Relaxed structures: Im-3m Li(110) on P4/mmm MnIr(112)

9 cells of Li(110) on 4 of MnIr(112), with [1-11] along [3-1-1]; the film is strained by +4.7% and +1.2% in the plane and −3.2% along its normal. The learned potential PET-MAD placed the film on the substrate, for up to three pairs of terminations. DFT then relaxed up to 6 Å on each side of the interface, with the rest of the substrate held and the rest of the film rigid, and the same atoms of each slab alone.

The interface (Ir36Li45Mn36), relaxed in r2SCAN+rVV10:
117
Lattice="7.7169 5.2759 0 -7.7169 5.2759 0 0 0 34.56" pbc="T T F"
Ir 0 1.902 6.879
Mn -3.859 4.54 6.879
Mn 0 4.54 6.879
Mn 3.859 4.54 6.879
Ir -3.859 7.178 6.879
Ir 0 7.178 6.879
Ir 3.859 7.178 6.879
Mn 0 9.816 6.879
Ir -1.929 3.313 8.195
Ir 1.929 3.313 8.195
Mn -5.788 5.951 8.195
Mn -1.929 5.951 8.195
Mn 1.929 5.951 8.195
Mn 5.788 5.951 8.195
Ir -1.929 8.589 8.195
Ir 1.929 8.589 8.195
Mn 0 2.086 9.511
Ir -3.859 4.724 9.511
Ir 0 4.724 9.511
Ir 3.859 4.724 9.511
Mn -3.859 7.362 9.511
Mn 0 7.362 9.511
Mn 3.859 7.362 9.511
Ir 0 10 9.511
Mn -1.929 3.497 10.827
Mn 1.929 3.497 10.827
Ir -5.788 6.135 10.827
Ir -1.929 6.135 10.827
Ir 1.929 6.135 10.827
Ir 5.788 6.135 10.827
Mn -1.929 8.773 10.827
Mn 1.929 8.773 10.827
Ir 0 2.27 12.142
Mn -3.859 4.908 12.142
Mn 0 4.908 12.142
Mn 3.859 4.908 12.142
Ir -3.859 7.546 12.142
Ir 0 7.546 12.142
Ir 3.859 7.546 12.142
Mn 0 10.184 12.142
Ir -1.93 3.68 13.443
Ir 1.93 3.678 13.44
Ir -1.929 8.951 13.447
Ir 1.931 8.954 13.441
Mn -5.79 6.309 13.468
Mn -1.928 6.311 13.47
Mn 1.931 6.308 13.471
Mn 5.787 6.307 13.468
Ir -3.857 5.089 14.75
Mn -0.003 2.435 14.759
Ir -0.001 5.084 14.758
Ir 3.861 5.081 14.76
Mn -3.862 7.718 14.765
Mn 0.004 7.709 14.775
Mn 3.86 7.716 14.766
Ir -0.001 10.351 14.752
Mn -1.929 3.869 16.091
Mn 1.921 3.863 16.077
Ir -5.793 6.508 16.116
Ir -1.939 6.525 16.138
Ir 1.946 6.499 16.129
Ir 5.781 6.502 16.118
Mn -1.926 9.129 16.11
Mn 1.942 9.133 16.088
Mn 0.007 10.544 17.35
Ir -3.831 2.634 17.401
Ir -0.017 2.632 17.379
Ir 3.819 2.629 17.407
Mn 3.887 5.237 17.39
Mn -3.866 5.269 17.367
Mn -0.03 5.301 17.373
Ir 0.039 7.905 17.417
Li 1.753 4 18.645
Li -1.877 1.425 18.693
Li 1.859 1.415 18.678
Li -5.76 3.949 18.7
Li -1.946 3.945 18.731
Li 2.097 6.635 18.654
Li -1.992 6.725 18.711
Li -1.835 9.204 18.749
Li 3.571 3.029 19.997
Li 0.321 7.57 20.083
Li -3.896 2.851 20.323
Li 0.007 2.644 20.356
Li -4.049 5.655 20.563
Li 0.21 10.337 20.624
Li 4.797 5.604 20.907
Li -1.015 5.249 20.985
Li 2.02 5.204 21.089
Li -1.965 8.129 21.346
Li 1.447 1.898 23.234
Li -1.982 3.071 23.234
Li 4.02 3.657 23.234
Li -5.412 4.243 23.234
Li 0.59 4.829 23.234
Li 6.592 5.415 23.234
Li -2.84 6.002 23.234
Li 3.162 6.588 23.234
Li -0.267 7.76 23.234
Li -0.272 2.475 25.594
Li -3.702 3.647 25.594
Li 2.3 4.234 25.594
Li -1.13 5.406 25.594
Li 4.872 5.992 25.594
Li -4.559 6.578 25.594
Li 1.443 7.165 25.594
Li -1.987 8.337 25.594
Li 0.585 10.096 25.594
Li 1.438 1.896 27.909
Li -1.992 3.068 27.909
Li 4.011 3.654 27.909
Li -5.421 4.24 27.909
Li 0.581 4.827 27.909
Li 6.583 5.413 27.909
Li -2.849 5.999 27.909
Li 3.153 6.585 27.909
Li -0.277 7.758 27.909

The strained slab of Im-3m Li(110) alone (Li45), relaxed in r2SCAN+rVV10:
45
Lattice="7.7169 5.2759 0 -7.7169 5.2759 0 0 0 22.4" pbc="T T F"
Li 1.397 1.945 6.54
Li -2.033 3.117 6.54
Li 3.969 3.703 6.54
Li -5.463 4.29 6.54
Li 0.539 4.876 6.54
Li 6.542 5.462 6.54
Li -2.89 6.048 6.54
Li 3.112 6.634 6.54
Li -0.318 7.807 6.54
Li -0.316 2.529 8.803
Li -3.746 3.701 8.803
Li 2.256 4.287 8.803
Li -1.173 5.46 8.803
Li 4.829 6.046 8.803
Li -4.603 6.632 8.803
Li 1.399 7.219 8.803
Li -2.031 8.391 8.803
Li 0.542 10.15 8.803
Li 1.404 1.948 11.198
Li -2.026 3.12 11.198
Li 3.976 3.707 11.198
Li -5.456 4.293 11.198
Li 0.546 4.879 11.198
Li 6.548 5.465 11.198
Li -2.883 6.052 11.198
Li 3.119 6.638 11.198
Li -0.311 7.81 11.198
Li -0.316 2.525 13.557
Li -3.746 3.697 13.557
Li 2.256 4.283 13.557
Li -1.173 5.456 13.557
Li 4.829 6.042 13.557
Li -4.603 6.628 13.557
Li 1.399 7.215 13.557
Li -2.031 8.387 13.557
Li 0.541 10.146 13.557
Li 1.395 1.946 15.872
Li -2.035 3.118 15.872
Li 3.967 3.704 15.872
Li -5.465 4.29 15.872
Li 0.537 4.877 15.872
Li 6.539 5.463 15.872
Li -2.893 6.049 15.872
Li 3.109 6.635 15.872
Li -0.32 7.808 15.872
